Relaxed structures: Al0.875Ga0.125As0.875P0.125/GaAs0.75P0.25 on GaAs(001)

Each layer is strained to the substrate's lattice, and an alloy is one quasirandom cell.

A superlattice of the two layers (Al21As38Ga27P10), relaxed in r2SCAN:
96
Lattice="7.9917 0 0 0 7.9917 0 0 0 33.512" pbc="T T T"
Al 3.998 4.045 0.694
Al 7.99 4.012 0.747
Ga 4.048 7.949 0.708
Al 7.936 7.976 0.764
As 2.017 4.016 2.128
As 5.975 4.014 2.132
As 2.013 7.973 2.105
P 5.975 7.972 2.127
Al 2.014 1.992 3.502
Al 5.978 1.954 3.473
Al 5.948 6.036 3.528
Al 2.046 6.001 3.558
As 4.002 1.99 4.919
As 7.986 1.989 4.892
P 4.004 6.002 4.921
As 7.986 6.003 4.909
Al 0 0 6.324
Al 4.002 4.039 6.287
Al 7.986 3.995 6.313
Al 3.996 7.95 6.298
As 2.005 -0.001 7.723
As 2.005 3.997 7.724
As 5.987 4 7.725
As 5.988 7.988 7.724
Al 5.99 1.996 9.138
Al 5.997 5.996 9.141
Al 2.003 1.99 9.15
Ga 1.997 6.002 9.151
As 4.002 1.991 10.562
As 7.986 1.987 10.567
As 4.006 5.997 10.563
As 7.984 6.003 10.566
Ga 4.034 -0.001 11.997
Al 3.998 3.992 11.965
Al 7.991 4.001 11.967
Al 7.954 7.984 12.008
As 2.002 4.004 13.376
As 5.991 4.004 13.379
As 2.002 7.984 13.395
P 5.99 7.983 13.375
Al 5.997 1.953 14.733
Al 1.996 2.007 14.784
Al 2.049 5.985 14.816
Al 5.947 6.038 14.766
As 4.012 2 16.158
As 7.977 1.999 16.182
P 4.013 5.992 16.157
As 7.979 5.993 16.152
Ga 4.047 4.038 17.545
Ga 3.995 7.948 17.519
Ga 7.939 4.014 17.597
Ga 0.002 7.976 17.575
As 2.015 4.015 18.946
P 5.975 4.016 18.942
As 5.976 7.974 18.946
As 2.017 7.972 18.966
Ga 2.01 2.003 20.344
Ga 5.979 2.044 20.279
Ga 5.948 5.95 20.337
Ga 2.049 5.987 20.402
As 4.02 2.005 21.734
As 7.966 2.007 21.713
P 4.023 5.983 21.74
As 7.97 5.985 21.73
Ga 7.935 0.001 23.127
Ga 4.046 4.038 23.11
Ga 7.941 3.995 23.14
Ga 4.052 7.947 23.099
As 2.004 4 24.481
P 5.987 4.002 24.487
As 2.003 7.986 24.481
P 5.987 7.985 24.485
Ga 5.986 1.998 25.805
Ga 5.994 5.993 25.817
Ga 2.003 2.004 25.887
Ga 1.996 5.986 25.893
As 4.019 2.007 27.262
As 7.967 2.006 27.265
As 4.018 5.985 27.265
As 7.969 5.986 27.265
Ga 4.009 0.002 28.653
Ga 4.048 3.994 28.693
Ga 7.939 4.003 28.703
Ga 7.978 7.986 28.664
As 2.004 4.001 30.07
P 5.986 4.003 30.073
As 2.003 7.987 30.054
As 5.987 7.987 30.075
Ga 5.995 2.045 31.423
Ga 1.993 1.99 31.466
Ga 2.045 6.003 31.492
Ga 5.949 5.95 31.453
As 4.01 2.002 32.85
P 4.011 5.993 32.842
As 7.978 5.995 32.846
As 7.975 1.997 32.873
